Relaxed point defects in Zn2SnSiAs4 (I-4)

Each is one defect in a periodic cell, named by the atoms that it adds and removes. Nearby atoms may have rearranged, and its site needn't be the most stable one. Unless it was free, the lattice is the bulk crystal's, which may come from another functional.

W in place of one Sn atom (As24Si6Sn5WZn12, charge +2), loosely relaxed in HSE06:
48
Lattice="2.8663 -8.599 -5.6779 2.8663 8.599 -5.6779 8.599 -2.8663 5.6779" pbc="T T T"
Zn 5.782 -2.872 -8.489
Si 8.616 -0.052 -8.531
Zn 5.674 2.854 -8.488
As 7.294 -4.296 -7.155
As 9.959 -1.426 -7.185
As 4.161 4.288 -7.169
As 4.238 -1.296 -7.064
As 7.149 1.236 -7.029
Sn 5.74 -5.764 -5.679
Zn 8.66 -2.846 -5.705
Zn 8.535 2.895 -5.657
Zn 2.894 -2.933 -5.638
W 5.695 -0.039 -5.639
As 7.055 -1.486 -4.289
As 4.46 1.515 -4.3
As 7.168 -7.303 -4.155
As 12.934 -1.557 -4.186
As 10.019 1.568 -4.206
As 7.165 4.243 -4.17
As 4.266 7.281 -4.166
As 4.281 -4.264 -4.14
As 10.003 -4.193 -4.142
Si 11.446 -2.823 -2.866
Zn 2.862 -0.039 -2.891
Zn 8.603 0.046 -2.877
Zn 8.59 -5.756 -2.838
Si 5.688 -2.885 -2.842
Si 5.787 2.901 -2.815
As 1.358 1.402 -1.551
As 10.193 -7.145 -1.542
As 7.007 -4.335 -1.539
As 4.419 -1.397 -1.519
As 10.095 -1.437 -1.53
As 7.065 1.411 -1.499
As 10.164 4.315 -1.515
Sn 8.639 -8.562 -0.001
Sn 8.557 -2.89 -0.008
Sn 2.85 -2.837 -0.018
Zn 0.03 0.004 -0.025
Zn 5.749 -0.016 0.009
Zn 11.409 -0.009 -0.027
Sn 8.614 2.89 -0.003
As 10.044 -4.431 1.464
As 7.168 -1.317 1.513
As 10.07 1.352 1.531
Si 8.602 -5.729 2.823
Zn 5.773 -2.857 2.839
Si 8.635 -0.006 2.828

W in place of one Sn atom (As24Si6Sn5WZn12, charge +1, atomic moments summing to 0.9 μB), relaxed in HSE06:
48
Lattice="2.8663 -8.599 -5.6779 2.8663 8.599 -5.6779 8.599 -2.8663 5.6779" pbc="T T T"
Zn 5.777 -2.861 -8.484
Si 8.611 -0.029 -8.518
Zn 5.684 2.842 -8.497
As 7.3 -4.283 -7.154
As 9.959 -1.426 -7.187
As 4.161 4.275 -7.181
As 4.281 -1.294 -7.089
As 7.17 1.279 -7.11
Sn 5.747 -5.754 -5.679
Zn 8.644 -2.823 -5.69
W 5.731 0.001 -5.654
Zn 8.526 2.873 -5.659
Sn 5.712 5.734 -5.69
Zn 2.919 -2.901 -5.649
As 7.027 -1.497 -4.259
As 4.424 1.489 -4.256
As 7.177 -7.298 -4.167
As 10.014 -4.184 -4.156
As 12.909 -1.554 -4.187
As 10.021 1.555 -4.204
As 7.169 4.225 -4.161
As 4.283 7.275 -4.171
As 4.28 -4.255 -4.147
Zn 2.872 -0.029 -2.88
Zn 8.59 0.023 -2.887
Zn 8.588 -5.743 -2.848
Si 5.692 -2.891 -2.831
Si 11.453 -2.839 -2.838
Si 5.754 2.889 -2.828
As 10.196 -7.123 -1.538
As 7.007 -4.35 -1.522
As 4.41 -1.419 -1.506
As 10.088 -1.435 -1.524
As 1.352 1.406 -1.536
As 7.062 1.417 -1.513
As 10.156 4.32 -1.515
Sn 8.638 -8.56 -0.015
Sn 8.565 -2.902 -0.006
Zn 0.022 0.004 -0.01
Zn 5.744 -0.006 0.002
Zn 11.422 -0.029 -0.019
Sn 8.612 2.874 -0.007
As 10.045 -4.436 1.479
As 7.177 -1.314 1.501
As 10.076 1.344 1.531
Si 8.593 -5.734 2.831
Zn 5.759 -2.851 2.833
Si 8.631 -0.002 2.835

W in place of one Sn atom (As24Si6Sn5WZn12, atomic moments summing to 1.8 μB), relaxed in HSE06:
48
Lattice="2.8663 -8.599 -5.6779 2.8663 8.599 -5.6779 8.599 -2.8663 5.6779" pbc="T T T"
Zn 5.739 -2.84 -8.475
Si 8.596 0.001 -8.516
Zn 5.72 2.83 -8.485
As 7.292 -4.282 -7.175
As 9.933 -1.432 -7.196
As 4.169 4.275 -7.188
As 4.253 -1.33 -7.093
As 7.199 1.319 -7.103
Sn 5.739 -5.733 -5.673
Zn 2.913 -2.879 -5.673
Zn 8.606 -2.825 -5.68
W 5.727 0.001 -5.657
Zn 8.544 2.849 -5.68
Sn 5.721 5.733 -5.684
As 7.064 -1.493 -4.254
As 7.183 -7.295 -4.176
As 10.007 -4.167 -4.162
As 12.918 -1.551 -4.187
As 4.383 1.488 -4.249
As 10.016 1.551 -4.185
As 7.171 4.195 -4.167
As 4.286 7.273 -4.165
As 4.276 -4.226 -4.141
Zn 2.887 -0.006 -2.879
Zn 8.583 -0.009 -2.887
Zn 8.59 -5.735 -2.847
Si 5.734 -2.878 -2.842
Si 11.475 -2.859 -2.84
Si 5.728 2.867 -2.843
As 10.174 -7.14 -1.528
As 7.027 -4.336 -1.505
As 4.418 -1.43 -1.519
As 10.125 -1.433 -1.53
As 1.34 1.411 -1.527
As 7.058 1.418 -1.523
As 10.151 4.301 -1.516
Sn 8.617 -8.577 -0.006
Sn 8.589 -2.877 -0.005
Zn 0.015 -0.007 -0.007
Zn 5.745 -0.01 -0.007
Zn 11.458 -0.031 0
Sn 8.594 2.871 0.009
As 10.054 -4.426 1.485
As 7.167 -1.318 1.51
As 10.077 1.339 1.519
Si 8.605 -5.735 2.827
Zn 5.741 -2.867 2.834
Si 8.626 0.004 2.832

W in place of one Sn atom (As24Si6Sn5WZn12, charge -1, atomic moments summing to 0.9 μB), relaxed in HSE06:
48
Lattice="2.8663 -8.599 -5.6779 2.8663 8.599 -5.6779 8.599 -2.8663 5.6779" pbc="T T T"
Zn 5.724 -2.821 -8.469
Zn 5.744 2.814 -8.486
As 7.296 -4.262 -7.182
As 9.933 -1.421 -7.211
As 4.175 4.268 -7.195
As 4.265 -1.328 -7.08
As 7.196 1.326 -7.097
Sn 5.748 -5.717 -5.683
Zn 2.933 -2.874 -5.679
Zn 8.594 -2.797 -5.681
W 5.732 0.002 -5.671
Zn 2.869 2.819 -5.678
Zn 8.538 2.833 -5.675
Sn 5.724 5.732 -5.685
As 7.061 -1.474 -4.277
As 4.391 1.472 -4.279
As 7.199 -7.292 -4.204
As 9.995 -4.154 -4.185
As 12.909 -1.551 -4.19
As 10.02 1.541 -4.181
As 7.166 4.188 -4.164
As 4.295 7.275 -4.166
As 4.285 -4.225 -4.138
Zn 8.592 -5.729 -2.861
Zn 2.912 0.012 -2.888
Zn 8.572 -0.039 -2.901
Si 5.733 -8.566 -2.844
Si 5.763 -2.879 -2.846
Si 11.477 -2.883 -2.841
Si 5.701 2.864 -2.849
As 10.18 -7.134 -1.535
As 7.03 -4.352 -1.494
As 4.424 -1.446 -1.524
As 10.131 -1.436 -1.539
As 1.346 1.413 -1.529
As 7.067 1.426 -1.539
As 10.154 4.304 -1.519
Sn 8.62 -8.577 -0.016
Sn 8.604 -2.887 -0.012
Zn 0.018 -0.003 -0.004
Zn 5.761 -0.009 -0.031
Sn 8.591 2.872 0.008
As 10.063 -4.429 1.494
As 7.178 -1.321 1.501
As 10.088 1.339 1.507
Si 8.608 -5.741 2.828
Zn 5.737 -2.865 2.826
Si 8.636 0.007 2.825

W in place of one Sn atom (As24Si6Sn5WZn12, charge -2), loosely relaxed in HSE06:
48
Lattice="2.8663 -8.599 -5.6779 2.8663 8.599 -5.6779 8.599 -2.8663 5.6779" pbc="T T T"
Zn 5.709 -2.837 -8.476
Zn 5.735 2.819 -8.488
As 7.285 -4.262 -7.184
As 9.905 -1.425 -7.218
As 4.151 4.254 -7.197
As 4.253 -1.353 -7.107
As 7.162 1.337 -7.09
Sn 5.738 -5.71 -5.679
Zn 2.921 -2.867 -5.688
Zn 8.551 -2.779 -5.668
W 5.707 -0.021 -5.722
Zn 8.531 2.815 -5.686
Sn 5.71 5.709 -5.681
Zn 2.871 8.576 -5.682
Zn 2.886 2.788 -5.649
As 7.034 -1.435 -4.289
As 4.397 1.413 -4.28
As 7.193 -7.296 -4.214
As 9.972 -4.14 -4.205
As 12.898 -1.559 -4.196
As 10.014 1.527 -4.188
As 7.147 4.155 -4.156
As 4.289 7.263 -4.164
As 4.28 -4.209 -4.134
Zn 8.584 -5.72 -2.871
Si 11.459 -2.896 -2.852
Zn 8.568 -0.061 -2.905
Zn 2.907 0.016 -2.875
Si 11.459 2.843 -2.851
Si 5.711 -8.549 -2.846
Si 5.783 -2.866 -2.848
Si 5.667 2.835 -2.842
Zn 8.577 5.714 -2.847
As 10.161 -7.135 -1.538
As 7.025 -4.36 -1.49
As 4.41 -1.468 -1.522
As 10.142 -1.433 -1.54
As 1.327 1.412 -1.521
As 7.061 1.404 -1.547
As 10.138 4.281 -1.518
Sn 8.608 -8.594 -0.026
Sn 8.606 -2.888 -0.022
Zn 5.75 -0.024 -0.038
Sn 8.566 2.853 0.02
As 10.049 -4.435 1.5
As 7.164 -1.337 1.503
As 10.078 1.313 1.497
Si 8.618 0.001 2.827

W in place of one Sn atom (As24Si6Sn5WZn12, charge -3, atomic moments summing to 0.5 μB), loosely relaxed in HSE06:
48
Lattice="2.8663 -8.599 -5.6779 2.8663 8.599 -5.6779 8.599 -2.8663 5.6779" pbc="T T T"
Zn 5.689 -2.829 -8.465
Zn 5.733 2.827 -8.5
As 7.271 -4.264 -7.18
As 9.909 -1.416 -7.214
As 4.15 4.239 -7.177
As 4.252 -1.341 -7.08
As 7.173 1.355 -7.113
Sn 5.719 -5.725 -5.685
Zn 2.896 -2.828 -5.683
Zn 8.544 -2.771 -5.667
W 5.73 -0.007 -5.734
Zn 8.526 2.802 -5.663
Sn 5.716 5.721 -5.683
Zn 2.873 8.577 -5.678
Zn 2.882 2.771 -5.633
As 7.028 -1.43 -4.285
As 4.409 1.393 -4.286
As 7.205 -7.299 -4.235
As 4.27 -4.19 -4.153
As 9.979 -4.123 -4.206
As 12.897 -1.555 -4.209
As 10.013 1.531 -4.163
As 4.29 7.262 -4.151
As 7.143 4.161 -4.148
Si 5.727 -8.539 -2.85
Zn 8.591 -5.716 -2.89
Zn 8.573 -0.074 -2.897
Zn 2.921 0.019 -2.871
Si 5.787 -2.876 -2.848
Si 11.48 -2.891 -2.849
Si 5.653 2.83 -2.842
Si 11.469 2.843 -2.829
Zn 8.584 5.724 -2.843
As 10.165 -7.092 -1.557
As 7 -4.424 -1.518
As 4.422 -1.473 -1.541
As 10.154 -1.441 -1.543
As 1.316 1.396 -1.538
As 7.063 1.403 -1.548
As 10.139 4.285 -1.511
Sn 8.595 -2.932 -0.056
Sn 8.62 -8.562 -0.034
Zn 5.763 -0.042 -0.042
Sn 8.564 2.852 0.029
As 10.038 -4.425 1.524
As 7.179 -1.352 1.494
As 10.065 1.299 1.511
Si 8.589 -0.005 2.844
